Relaxed structures from a DFT study of the etch step *W + *Br → WBr(g) (the W is an adatom, and takes Br from the terrace) on W(110) with 0.9 Br per nm² on its terrace

They can include metastable forms and reference structures, such as a clean host or a free molecule. Learned potentials proposed many of the starting structures, and made any amorphous part.

A slab (1 Br and 65 W atoms), relaxed in r2SCAN+rVV10 with the first 32 atoms held:
66
Lattice="10.9511 0 0 -3.6504 10.3248 0 0 0 22.5" pbc="T T F"
W 0.913 1.291 6
W 3.65 1.291 6
W 6.388 1.291 6
W 9.126 1.291 6
W 0 3.872 6
W 2.738 3.872 6
W 5.475 3.872 6
W 8.213 3.872 6
W -0.913 6.453 6
W 1.825 6.453 6
W 4.563 6.453 6
W 7.301 6.453 6
W -1.825 9.034 6
W 0.913 9.034 6
W 3.65 9.034 6
W 6.388 9.034 6
W 0 0 8.235
W 2.738 0 8.235
W 5.476 0 8.235
W 8.213 0 8.235
W -0.913 2.581 8.235
W 1.825 2.581 8.235
W 4.563 2.581 8.235
W 7.301 2.581 8.235
W -1.825 5.162 8.235
W 0.913 5.162 8.235
W 3.65 5.162 8.235
W 6.388 5.162 8.235
W -2.738 7.744 8.235
W 0 7.744 8.235
W 2.738 7.744 8.235
W 5.475 7.744 8.235
W 0.898 1.259 10.445
W 4.581 6.484 10.446
W 3.646 1.281 10.491
W 6.381 1.307 10.478
W 9.116 1.294 10.48
W 0 3.858 10.479
W 2.738 3.871 10.453
W 5.479 3.883 10.48
W 8.216 3.872 10.48
W -0.896 6.43 10.479
W 1.83 6.459 10.484
W 7.312 6.45 10.482
W -1.812 9.019 10.489
W 0.911 9.035 10.495
W 6.389 9.036 10.476
W 3.639 9.051 10.484
W 8.202 0 12.642
W 1.804 2.552 12.64
W 7.282 2.578 12.644
W 10.012 2.588 12.645
W 6.422 5.146 12.65
W -1.801 5.166 12.644
W 3.677 5.195 12.641
W 2.767 7.734 12.649
W 5.48 7.747 12.616
W 8.205 7.735 12.633
W 7.302 10.316 12.615
W 2.693 0.002 12.672
W 5.497 0.026 12.683
W 4.531 2.633 12.74
W 0.015 7.694 12.683
W 0.962 5.134 12.753
W 2.735 3.874 14.476
Br 0.399 9.391 14.75

A slab (1 Br and 65 W atoms), relaxed in r2SCAN+rVV10 with the first 32 atoms held:
66
Lattice="10.9511 0 0 -3.6504 10.3248 0 0 0 22.5" pbc="T T F"
W 0.913 1.291 6
W 3.65 1.291 6
W 6.388 1.291 6
W 9.126 1.291 6
W 0 3.872 6
W 2.738 3.872 6
W 5.475 3.872 6
W 8.213 3.872 6
W -0.913 6.453 6
W 1.825 6.453 6
W 4.563 6.453 6
W 7.301 6.453 6
W -1.825 9.034 6
W 0.913 9.034 6
W 3.65 9.034 6
W 6.388 9.034 6
W 0 0 8.235
W 2.738 0 8.235
W 5.476 0 8.235
W 8.213 0 8.235
W -0.913 2.581 8.235
W 1.825 2.581 8.235
W 4.563 2.581 8.235
W 7.301 2.581 8.235
W -1.825 5.162 8.235
W 0.913 5.162 8.235
W 3.65 5.162 8.235
W 6.388 5.162 8.235
W -2.738 7.744 8.235
W 0 7.744 8.235
W 2.738 7.744 8.235
W 5.475 7.744 8.235
W 0.884 1.266 10.447
W 4.581 6.482 10.445
W 3.644 1.284 10.479
W 6.376 1.3 10.488
W 9.116 1.284 10.473
W -0.003 3.865 10.503
W 2.739 3.875 10.459
W 5.48 3.884 10.471
W 8.22 3.869 10.489
W -0.895 6.44 10.496
W 1.837 6.457 10.482
W 7.314 6.45 10.474
W -1.819 9.023 10.474
W 0.913 9.033 10.482
W 3.644 9.042 10.482
W 6.389 9.033 10.482
W 0.008 0.015 12.613
W 8.211 0.006 12.637
W 1.83 2.53 12.628
W 7.276 2.576 12.638
W 6.415 5.139 12.639
W 3.668 5.182 12.64
W -2.726 7.745 12.635
W 0.009 7.736 12.643
W 5.475 7.741 12.611
W 2.719 7.755 12.648
W -0.887 10.303 12.647
W 5.479 0.009 12.657
W 10.038 2.56 12.693
W 9.082 5.206 12.679
W 4.55 2.596 12.762
W 0.978 5.138 12.787
W 2.866 3.781 14.471
Br -0.728 4.269 14.825

A slab (1 Br and 65 W atoms), relaxed in r2SCAN+rVV10 with the first 32 atoms held:
66
Lattice="10.9511 0 0 -3.6504 10.3248 0 0 0 22.5" pbc="T T F"
W 0.913 1.291 6
W 3.65 1.291 6
W 6.388 1.291 6
W 9.126 1.291 6
W 0 3.872 6
W 2.738 3.872 6
W 5.475 3.872 6
W 8.213 3.872 6
W -0.913 6.453 6
W 1.825 6.453 6
W 4.563 6.453 6
W 7.301 6.453 6
W -1.825 9.034 6
W 0.913 9.034 6
W 3.65 9.034 6
W 6.388 9.034 6
W 0 0 8.235
W 2.738 0 8.235
W 5.476 0 8.235
W 8.213 0 8.235
W -0.913 2.581 8.235
W 1.825 2.581 8.235
W 4.563 2.581 8.235
W 7.301 2.581 8.235
W -1.825 5.162 8.235
W 0.913 5.162 8.235
W 3.65 5.162 8.235
W 6.388 5.162 8.235
W -2.738 7.744 8.235
W 0 7.744 8.235
W 2.738 7.744 8.235
W 5.475 7.744 8.235
W 0.892 1.262 10.449
W 3.645 1.285 10.48
W 6.378 1.3 10.489
W 9.116 1.305 10.47
W -0.002 3.863 10.482
W 2.739 3.87 10.46
W 5.478 3.882 10.474
W 8.212 3.874 10.477
W -0.899 6.443 10.486
W 1.824 6.453 10.472
W 4.581 6.488 10.455
W 7.308 6.453 10.478
W -1.819 9.023 10.473
W 0.915 9.031 10.482
W 3.647 9.043 10.494
W 6.383 9.037 10.494
W 0.01 0.004 12.608
W 1.794 2.553 12.641
W 7.276 2.571 12.644
W 10.006 2.59 12.644
W 6.406 5.145 12.647
W -1.808 5.166 12.645
W 3.668 5.184 12.629
W -2.732 7.747 12.64
W 0.013 7.733 12.65
W 5.529 7.707 12.65
W -0.895 10.304 12.65
W 8.2 0.035 12.676
W 5.428 0.055 12.652
W 0.952 5.139 12.747
W 2.686 7.769 12.671
W 4.519 2.618 12.765
W 2.746 3.863 14.471
Br 4.207 8.647 14.74

A molecule (1 Br and 1 W atoms, net moment 5 μB), relaxed in r2SCAN+rVV10:
2
pbc="F F F"
W -0.302 0.064 -1.163
Br 0.302 -0.064 1.163

A slab (1 Br and 65 W atoms), relaxed in r2SCAN+rVV10 with the first 32 atoms held:
66
Lattice="10.9511 0 0 -3.6504 10.3248 0 0 0 22.5" pbc="T T F"
W 0.913 1.291 6
W 3.65 1.291 6
W 6.388 1.291 6
W 9.126 1.291 6
W 0 3.872 6
W 2.738 3.872 6
W 5.475 3.872 6
W 8.213 3.872 6
W -0.913 6.453 6
W 1.825 6.453 6
W 4.563 6.453 6
W 7.301 6.453 6
W -1.825 9.034 6
W 0.913 9.034 6
W 3.65 9.034 6
W 6.388 9.034 6
W 0 0 8.235
W 2.738 0 8.235
W 5.476 0 8.235
W 8.213 0 8.235
W -0.913 2.581 8.235
W 1.825 2.581 8.235
W 4.563 2.581 8.235
W 7.301 2.581 8.235
W -1.825 5.162 8.235
W 0.913 5.162 8.235
W 3.65 5.162 8.235
W 6.388 5.162 8.235
W -2.738 7.744 8.235
W 0 7.744 8.235
W 2.738 7.744 8.235
W 5.475 7.744 8.235
W 3.638 1.264 10.443
W 7.321 6.474 10.443
W 0.903 1.295 10.483
W 6.381 1.287 10.481
W 9.114 1.299 10.486
W -0.002 3.875 10.479
W 2.739 3.864 10.483
W 5.469 3.876 10.466
W 8.215 3.88 10.481
W 1.84 6.443 10.487
W -0.902 6.451 10.475
W 4.571 6.454 10.483
W -1.826 9.034 10.483
W 0.918 9.025 10.475
W 3.647 9.035 10.479
W 6.381 9.042 10.483
W 2.744 0.002 12.612
W 10.949 0.001 12.647
W 1.794 2.578 12.632
W 4.549 2.558 12.642
W 0.9 5.162 12.637
W 6.405 5.183 12.642
W 0.002 7.742 12.635
W 8.214 7.737 12.612
W 2.734 7.756 12.637
W 5.468 7.774 12.632
W 8.215 0.023 12.652
W 7.289 2.589 12.744
W 10.017 2.572 12.652
W -1.809 5.142 12.651
W 1.85 10.317 12.651
W 3.656 5.159 12.815
W 5.368 3.948 14.496
Br 3.428 5.316 15.527

A slab (1 Br and 65 W atoms), relaxed in r2SCAN+rVV10 with the first 32 atoms held:
66
Lattice="10.9511 0 0 -3.6504 10.3248 0 0 0 22.5" pbc="T T F"
W 0.913 1.291 6
W 3.65 1.291 6
W 6.388 1.291 6
W 9.126 1.291 6
W 0 3.872 6
W 2.738 3.872 6
W 5.475 3.872 6
W 8.213 3.872 6
W -0.913 6.453 6
W 1.825 6.453 6
W 4.563 6.453 6
W 7.301 6.453 6
W -1.825 9.034 6
W 0.913 9.034 6
W 3.65 9.034 6
W 6.388 9.034 6
W 0 0 8.235
W 2.738 0 8.235
W 5.476 0 8.235
W 8.213 0 8.235
W -0.913 2.581 8.235
W 1.825 2.581 8.235
W 4.563 2.581 8.235
W 7.301 2.581 8.235
W -1.825 5.162 8.235
W 0.913 5.162 8.235
W 3.65 5.162 8.235
W 6.388 5.162 8.235
W -2.738 7.744 8.235
W 0 7.744 8.235
W 2.738 7.744 8.235
W 5.475 7.744 8.235
W 3.631 1.263 10.448
W 7.32 6.48 10.448
W 0.9 1.294 10.479
W 6.381 1.285 10.48
W 9.111 1.301 10.488
W 0 3.872 10.479
W 2.735 3.863 10.48
W 5.475 3.872 10.463
W 8.216 3.881 10.479
W -0.9 6.45 10.479
W 1.841 6.442 10.488
W 4.57 6.459 10.48
W -1.825 9.034 10.482
W 0.92 9.023 10.479
W 3.65 9.034 10.479
W 6.381 9.045 10.479
W 8.208 0.02 12.649
W 10.944 0.005 12.641
W 4.523 2.524 12.628
W 1.791 2.591 12.647
W 10.018 2.58 12.649
W -1.791 5.153 12.648
W 0.933 5.164 12.649
W 6.429 5.219 12.628
W -2.736 7.745 12.615
W 0.007 7.739 12.641
W 2.743 7.724 12.649
W 5.455 7.772 12.647
W -0.914 10.323 12.615
W 1.846 10.296 12.648
W 7.246 2.62 12.756
W 3.705 5.125 12.758
W 5.472 3.874 14.505
Br 5.473 3.885 16.93

A slab (1 Br and 65 W atoms), relaxed in r2SCAN+rVV10 with the first 32 atoms held:
66
Lattice="10.9511 0 0 -3.6504 10.3248 0 0 0 22.5" pbc="T T F"
W 0.913 1.291 6
W 3.65 1.291 6
W 6.388 1.291 6
W 9.126 1.291 6
W 0 3.872 6
W 2.738 3.872 6
W 5.475 3.872 6
W 8.213 3.872 6
W -0.913 6.453 6
W 1.825 6.453 6
W 4.563 6.453 6
W 7.301 6.453 6
W -1.825 9.034 6
W 0.913 9.034 6
W 3.65 9.034 6
W 6.388 9.034 6
W 0 0 8.235
W 2.738 0 8.235
W 5.476 0 8.235
W 8.213 0 8.235
W -0.913 2.581 8.235
W 1.825 2.581 8.235
W 4.563 2.581 8.235
W 7.301 2.581 8.235
W -1.825 5.162 8.235
W 0.913 5.162 8.235
W 3.65 5.162 8.235
W 6.388 5.162 8.235
W -2.738 7.744 8.235
W 0 7.744 8.235
W 2.738 7.744 8.235
W 5.475 7.744 8.235
W 7.32 6.481 10.445
W 0.895 1.287 10.47
W 3.627 1.27 10.453
W 6.371 1.284 10.48
W 9.113 1.3 10.488
W 0.004 3.867 10.482
W 2.741 3.862 10.493
W 5.472 3.861 10.472
W 8.217 3.886 10.476
W -0.898 6.449 10.481
W 1.839 6.443 10.485
W 4.572 6.458 10.478
W -1.822 9.033 10.485
W 0.919 9.024 10.476
W 3.651 9.034 10.478
W 6.382 9.042 10.479
W -0.001 0.001 12.639
W -0.909 2.577 12.649
W 0.897 5.193 12.637
W 6.418 5.211 12.637
W 0.006 7.74 12.645
W 2.744 7.718 12.643
W 8.206 7.743 12.616
W 5.461 7.77 12.649
W -0.906 10.31 12.612
W 1.839 10.301 12.645
W 8.217 0.003 12.652
W 4.566 2.521 12.677
W 1.799 2.584 12.673
W -1.818 5.143 12.659
W 3.694 5.162 12.736
W 7.291 2.585 12.752
W 5.784 3.736 14.505
Br 3.099 3.503 14.95
